Relaxed surfaces of MoWNi2P4 (P-6m2)

Miller indices refer to the conventional cell with roughly a = 3.3 Å, c = 11.1 Å. A slab's termination, or an adsorbate's site, needn't be the most stable one. Unless it was free, the lattice is the bulk crystal's, which may come from another functional.

A (10-14) slab (5 Mo, 10 Ni, 20 P and 5 W atoms), relaxed in r2SCAN with the first 22 atoms held:
40
Lattice="3.331 0 0 0 16.0476 0 0 0 23.6301" pbc="T T F"
P 1.666 5.896 6.116
P 0 10.086 6.239
P 1.666 1.347 6.598
Ni 1.666 11.586 6.606
P 0 13.268 6.647
Mo 0 7.622 6.729
W 0 15.663 6.713
Ni 1.666 3.622 6.76
P 0 3.933 8.116
P 1.666 8.13 8.358
Ni 0 9.728 8.538
W 1.666 13.669 8.538
Ni 0 1.71 8.561
Mo 1.666 5.689 8.585
P 1.666 11.255 8.779
P 0 15.461 8.996
P 1.666 1.846 10.13
P 0 6.049 10.327
Mo 0 3.602 10.562
Ni 1.666 7.61 10.558
W 0 11.626 10.562
Ni 1.666 15.642 10.567
P 0 9.174 10.761
P 1.666 13.382 11.015
P 0 15.773 12.128
P 1.666 3.953 12.342
W 1.666 9.51 12.533
Mo 1.666 1.541 12.578
Ni 0 5.475 12.577
Ni 0 13.504 12.597
P 1.666 7.068 12.733
P 0 11.261 13.002
W 0 7.591 14.361
Ni 1.666 11.578 14.369
P 1.666 13.85 14.437
Mo 0 15.598 14.413
P 0 1.945 14.455
Ni 1.666 3.64 14.51
P 0 5.151 14.891
P 1.666 9.294 15.026

A (10-14) slab (5 Mo, 10 Ni, 20 P and 5 W atoms), relaxed in r2SCAN with the first 22 atoms held:
40
Lattice="3.331 0 0 0 16.0476 0 0 0 23.6301" pbc="T T F"
P 1.666 9.298 6.091
P 0 5.158 6.234
Ni 1.666 3.649 6.618
P 0 1.958 6.664
P 1.666 13.863 6.709
Mo 0 15.61 6.714
W 0 7.597 6.762
Ni 1.666 11.587 6.754
P 0 11.279 8.124
P 1.666 7.073 8.391
Ni 0 13.528 8.549
Mo 1.666 1.56 8.551
Ni 0 5.482 8.553
W 1.666 9.517 8.579
P 1.666 3.965 8.787
P 0 15.82 8.996
P 1.666 13.386 10.13
P 0 9.174 10.338
Mo 0 3.602 10.568
Ni 1.666 7.61 10.572
W 0 11.626 10.568
Ni 1.666 15.642 10.563
P 0 6.048 10.768
P 1.666 1.847 11.022
P 0 15.512 12.114
P 1.666 11.27 12.351
Mo 1.666 5.697 12.527
Ni 0 1.737 12.59
Ni 0 9.738 12.591
W 1.666 13.692 12.586
P 1.666 8.137 12.765
P 0 3.957 13.01
Ni 1.666 3.633 14.362
Mo 0 7.63 14.393
W 0 15.677 14.402
P 1.666 1.361 14.539
Ni 1.666 11.597 14.522
P 0 13.285 14.47
P 0 10.095 14.887
P 1.666 5.902 15.001

A (10-14) slab with C added as an adsorbate (1 C, 10 Mo, 20 Ni, 40 P and 10 W atoms), relaxed in r2SCAN with the first 44 atoms held:
81
Lattice="6.6621 0 0 0 16.0476 0 0 0 23.6301" pbc="T T F"
P 1.666 9.298 6.091
P 4.997 9.298 6.091
P 0 5.158 6.234
P 3.331 5.158 6.234
Ni 1.666 3.649 6.618
Ni 4.997 3.649 6.618
P 0 1.958 6.664
P 3.331 1.958 6.664
P 1.666 13.863 6.709
P 4.997 13.863 6.709
Mo 0 15.61 6.714
Mo 3.331 15.61 6.714
W 0 7.597 6.762
W 3.331 7.597 6.762
Ni 1.666 11.587 6.754
Ni 4.997 11.587 6.754
P 0 11.279 8.124
P 3.331 11.279 8.124
P 1.666 7.073 8.391
P 4.997 7.073 8.391
Ni 0 13.528 8.549
Ni 3.331 13.528 8.549
Mo 1.666 1.56 8.551
Mo 4.997 1.56 8.551
Ni 0 5.482 8.553
Ni 3.331 5.482 8.553
W 1.666 9.517 8.579
W 4.997 9.517 8.579
P 1.666 3.965 8.787
P 4.997 3.965 8.787
P 0 15.82 8.996
P 3.331 15.82 8.996
P 1.666 13.386 10.13
P 4.997 13.386 10.13
P 0 9.174 10.338
P 3.331 9.174 10.338
Mo 0 3.602 10.568
Mo 3.331 3.602 10.568
Ni 1.666 7.61 10.572
Ni 4.997 7.61 10.572
W 0 11.626 10.568
W 3.331 11.626 10.568
Ni 1.666 15.642 10.563
Ni 4.997 15.642 10.563
P 0.002 6.046 10.781
P 3.329 6.046 10.781
P 4.997 1.844 11.032
P 1.666 1.856 11.006
P 3.334 15.476 12.121
P 6.659 15.476 12.121
P 1.666 11.28 12.363
P 4.997 11.264 12.35
Mo 1.666 5.709 12.546
Mo 4.997 5.706 12.54
Ni 0.063 1.705 12.595
Ni 3.268 1.705 12.595
Ni 0.004 9.746 12.578
Ni 3.328 9.746 12.578
W 1.666 13.698 12.596
W 4.997 13.688 12.577
P 1.666 8.148 12.76
P 4.997 8.146 12.761
P 3.332 3.962 13.024
P 6.661 3.962 13.024
P 1.666 1.545 14.376
Ni 4.997 3.736 14.42
Ni 1.666 3.78 14.432
Mo 0.001 7.681 14.398
Mo 3.33 7.681 14.398
W 3.482 15.73 14.429
W 6.512 15.73 14.429
Ni 1.666 11.639 14.533
Ni 4.997 11.627 14.519
P 3.369 13.309 14.476
P 6.624 13.309 14.476
P 4.997 1.513 14.698
P 0.003 10.132 14.876
P 3.328 10.132 14.876
P 1.666 5.981 15.044
P 4.997 5.975 15.022
C 1.666 15.948 15.204

A (10-14) slab with C added as an adsorbate (1 C, 10 Mo, 20 Ni, 40 P and 10 W atoms), relaxed in r2SCAN with the first 44 atoms held:
81
Lattice="6.6621 0 0 0 16.0476 0 0 0 23.6301" pbc="T T F"
P 1.666 5.896 6.116
P 4.997 5.896 6.116
P 0 10.086 6.239
P 3.331 10.086 6.239
P 1.666 1.347 6.598
P 4.997 1.347 6.598
Ni 1.666 11.586 6.606
Ni 4.997 11.586 6.606
P 0 13.268 6.647
P 3.331 13.268 6.647
Mo 0 7.622 6.729
Mo 3.331 7.622 6.729
W 0 15.663 6.713
W 3.331 15.663 6.713
Ni 1.666 3.622 6.76
Ni 4.997 3.622 6.76
P 0 3.933 8.116
P 3.331 3.933 8.116
P 1.666 8.13 8.358
P 4.997 8.13 8.358
Ni 0 9.728 8.538
Ni 3.331 9.728 8.538
W 1.666 13.669 8.538
W 4.997 13.669 8.538
Ni 0 1.71 8.561
Ni 3.331 1.71 8.561
Mo 1.666 5.689 8.585
Mo 4.997 5.689 8.585
P 1.666 11.255 8.779
P 4.997 11.255 8.779
P 0 15.461 8.996
P 3.331 15.461 8.996
P 1.666 1.846 10.13
P 4.997 1.846 10.13
P 0 6.049 10.327
P 3.331 6.049 10.327
Mo 0 3.602 10.562
Mo 3.331 3.602 10.562
Ni 1.666 7.61 10.558
Ni 4.997 7.61 10.558
W 0 11.626 10.562
W 3.331 11.626 10.562
Ni 1.666 15.642 10.567
Ni 4.997 15.642 10.567
P 0.001 9.175 10.769
P 3.33 9.175 10.769
P 1.665 13.377 11.01
P 4.997 13.383 11.022
P 3.333 15.809 12.133
P 6.661 15.808 12.133
P 4.997 3.964 12.336
P 1.666 3.943 12.353
W 1.666 9.507 12.545
W 4.997 9.505 12.541
Mo 1.665 1.53 12.599
Mo 4.997 1.55 12.57
Ni 0.003 5.468 12.566
Ni 3.328 5.468 12.566
Ni 0.047 13.533 12.609
Ni 3.284 13.534 12.608
P 1.665 7.062 12.728
P 4.997 7.063 12.73
P -0.001 11.256 13.013
P 3.332 11.256 13.013
W 0.003 7.554 14.366
W 3.328 7.554 14.366
Ni 1.665 11.445 14.426
Ni 4.997 11.487 14.413
P 1.666 13.673 14.394
Mo 3.455 15.556 14.437
Mo 6.537 15.556 14.436
P 3.376 1.932 14.466
P 6.617 1.932 14.466
Ni 1.666 3.614 14.522
Ni 4.997 3.626 14.501
P 4.996 13.714 14.544
P 0.005 5.128 14.887
P 3.326 5.128 14.887
P 4.997 9.239 15.04
P 1.666 9.235 15.06
C 1.665 15.312 15.204

A (10-14) slab with O added as an adsorbate (10 Mo, 20 Ni, 1 O, 40 P and 10 W atoms), relaxed in r2SCAN with the first 44 atoms held:
81
Lattice="6.6621 0 0 0 16.0476 0 0 0 23.6301" pbc="T T F"
P 1.666 9.298 6.091
P 4.997 9.298 6.091
P 0 5.158 6.234
P 3.331 5.158 6.234
Ni 1.666 3.649 6.618
Ni 4.997 3.649 6.618
P 0 1.958 6.664
P 3.331 1.958 6.664
P 1.666 13.863 6.709
P 4.997 13.863 6.709
Mo 0 15.61 6.714
Mo 3.331 15.61 6.714
W 0 7.597 6.762
W 3.331 7.597 6.762
Ni 1.666 11.587 6.754
Ni 4.997 11.587 6.754
P 0 11.279 8.124
P 3.331 11.279 8.124
P 1.666 7.073 8.391
P 4.997 7.073 8.391
Ni 0 13.528 8.549
Ni 3.331 13.528 8.549
Mo 1.666 1.56 8.551
Mo 4.997 1.56 8.551
Ni 0 5.482 8.553
Ni 3.331 5.482 8.553
W 1.666 9.517 8.579
W 4.997 9.517 8.579
P 1.666 3.965 8.787
P 4.997 3.965 8.787
P 0 15.82 8.996
P 3.331 15.82 8.996
P 1.666 13.386 10.13
P 4.997 13.386 10.13
P 0 9.174 10.338
P 3.331 9.174 10.338
Mo 0 3.602 10.568
Mo 3.331 3.602 10.568
Ni 1.666 7.61 10.572
Ni 4.997 7.61 10.572
W 0 11.626 10.568
W 3.331 11.626 10.568
Ni 1.666 15.642 10.563
Ni 4.997 15.642 10.563
P 0.005 6.044 10.78
P 3.326 6.044 10.78
P 1.666 1.848 11.045
P 4.997 1.844 11.012
P 0.007 15.488 12.124
P 3.324 15.488 12.124
P 4.997 11.268 12.341
P 1.666 11.28 12.352
Mo 1.666 5.718 12.54
Mo 4.997 5.692 12.533
Ni 3.375 1.694 12.595
Ni 6.618 1.694 12.595
Ni 0.003 9.745 12.585
Ni 3.328 9.745 12.585
W 1.666 13.694 12.591
W 4.997 13.707 12.582
P 4.997 8.136 12.758
P 1.666 8.15 12.761
P 0.004 3.951 13.018
P 3.327 3.951 13.018
P 1.666 1.663 14.204
Ni 4.997 3.606 14.368
Ni 1.666 3.841 14.437
Mo 3.335 7.67 14.395
Mo 6.658 7.67 14.395
P 3.35 13.283 14.442
P 6.643 13.283 14.442
Ni 1.666 11.614 14.522
Ni 4.997 11.589 14.497
W 0.203 15.695 14.488
W 3.128 15.695 14.488
P 4.997 1.286 14.563
P 0.005 10.104 14.89
P 3.326 10.104 14.89
P 4.997 5.935 14.999
P 1.666 6.005 15.049
O 1.666 15.466 15.742

A (10-14) slab with O added as an adsorbate (10 Mo, 20 Ni, 1 O, 40 P and 10 W atoms), relaxed in r2SCAN with the first 44 atoms held:
81
Lattice="6.6621 0 0 0 16.0476 0 0 0 23.6301" pbc="T T F"
P 1.666 9.298 6.091
P 4.997 9.298 6.091
P 0 5.158 6.234
P 3.331 5.158 6.234
Ni 1.666 3.649 6.618
Ni 4.997 3.649 6.618
P 0 1.958 6.664
P 3.331 1.958 6.664
P 1.666 13.863 6.709
P 4.997 13.863 6.709
Mo 0 15.61 6.714
Mo 3.331 15.61 6.714
W 0 7.597 6.762
W 3.331 7.597 6.762
Ni 1.666 11.587 6.754
Ni 4.997 11.587 6.754
P 0 11.279 8.124
P 3.331 11.279 8.124
P 1.666 7.073 8.391
P 4.997 7.073 8.391
Ni 0 13.528 8.549
Ni 3.331 13.528 8.549
Mo 1.666 1.56 8.551
Mo 4.997 1.56 8.551
Ni 0 5.482 8.553
Ni 3.331 5.482 8.553
W 1.666 9.517 8.579
W 4.997 9.517 8.579
P 1.666 3.965 8.787
P 4.997 3.965 8.787
P 0 15.82 8.996
P 3.331 15.82 8.996
P 1.666 13.386 10.13
P 4.997 13.386 10.13
P 0 9.174 10.338
P 3.331 9.174 10.338
Mo 0 3.602 10.568
Mo 3.331 3.602 10.568
Ni 1.666 7.61 10.572
Ni 4.997 7.61 10.572
W 0 11.626 10.568
W 3.331 11.626 10.568
Ni 1.666 15.642 10.563
Ni 4.997 15.642 10.563
P 0 6.048 10.782
P 3.331 6.047 10.77
P 1.656 1.848 11.031
P 5.006 1.848 11.031
P 0 15.516 12.108
P 3.331 15.515 12.102
P 1.663 11.287 12.357
P 4.999 11.287 12.357
Mo 1.674 5.708 12.535
Mo 4.989 5.708 12.535
Ni 3.331 1.736 12.559
Ni 0 9.746 12.579
Ni 3.331 9.747 12.584
W 1.652 13.722 12.586
W 5.01 13.722 12.586
Ni 0 1.683 12.705
P 1.666 8.146 12.761
P 4.996 8.146 12.761
P 0 3.97 12.991
P 3.331 3.953 13.023
P 1.741 1.44 14.448
P 4.921 1.44 14.448
Ni 1.649 3.694 14.387
Ni 5.013 3.694 14.387
Mo 0 7.663 14.391
Mo 3.331 7.66 14.394
P 0 13.283 14.414
W 3.331 15.724 14.371
Ni 1.683 11.622 14.529
Ni 4.979 11.622 14.529
P 3.331 13.313 14.475
W 0 15.704 14.745
P 0 10.121 14.873
P 3.331 10.111 14.882
P 1.659 5.943 15.015
P 5.003 5.943 15.015
O 0 15.717 16.453

A (10-14) slab (10 Mo, 20 Ni, 40 P and 10 W atoms), relaxed in r2SCAN with the first 44 atoms held:
80
Lattice="6.6621 0 0 0 16.0476 0 0 0 23.6301" pbc="T T F"
P 1.666 9.298 6.091
P 4.997 9.298 6.091
P 0 5.158 6.234
P 3.331 5.158 6.234
Ni 1.666 3.649 6.618
Ni 4.997 3.649 6.618
P 0 1.958 6.664
P 3.331 1.958 6.664
P 1.666 13.863 6.709
P 4.997 13.863 6.709
Mo 0 15.61 6.714
Mo 3.331 15.61 6.714
W 0 7.597 6.762
W 3.331 7.597 6.762
Ni 1.666 11.587 6.754
Ni 4.997 11.587 6.754
P 0 11.279 8.124
P 3.331 11.279 8.124
P 1.666 7.073 8.391
P 4.997 7.073 8.391
Ni 0 13.528 8.549
Ni 3.331 13.528 8.549
Mo 1.666 1.56 8.551
Mo 4.997 1.56 8.551
Ni 0 5.482 8.553
Ni 3.331 5.482 8.553
W 1.666 9.517 8.579
W 4.997 9.517 8.579
P 1.666 3.965 8.787
P 4.997 3.965 8.787
P 0 15.82 8.996
P 3.331 15.82 8.996
P 1.666 13.386 10.13
P 4.997 13.386 10.13
P 0 9.174 10.338
P 3.331 9.174 10.338
Mo 0 3.602 10.568
Mo 3.331 3.602 10.568
Ni 1.666 7.61 10.572
Ni 4.997 7.61 10.572
W 0 11.626 10.568
W 3.331 11.626 10.568
Ni 1.666 15.642 10.563
Ni 4.997 15.642 10.563
P 0 6.047 10.771
P 3.331 6.047 10.771
P 1.666 1.84 11.049
P 4.997 1.858 10.994
P 0.007 15.508 12.103
P 3.324 15.508 12.103
P 1.666 11.279 12.357
P 4.997 11.279 12.354
Mo 1.666 5.692 12.525
Mo 4.997 5.696 12.531
Ni 3.419 1.735 12.589
Ni 6.574 1.735 12.589
Ni 0.003 9.744 12.592
Ni 3.328 9.744 12.592
W 1.666 13.7 12.584
W 4.997 13.704 12.593
P 1.666 8.134 12.765
P 4.997 8.141 12.763
P 0.001 3.951 13.017
P 3.33 3.951 13.017
Ni 4.997 3.603 14.359
Ni 1.666 3.709 14.402
Mo 3.334 7.645 14.398
Mo 6.659 7.645 14.398
W 0.238 15.704 14.382
W 3.093 15.704 14.382
P 4.997 1.297 14.454
Ni 1.666 11.604 14.537
Ni 4.997 11.606 14.525
P 0.012 13.319 14.483
P 3.319 13.319 14.483
P 1.666 1.514 14.756
P 3.334 10.101 14.891
P 6.659 10.101 14.891
P 1.666 5.938 15.007
P 4.997 5.912 14.997
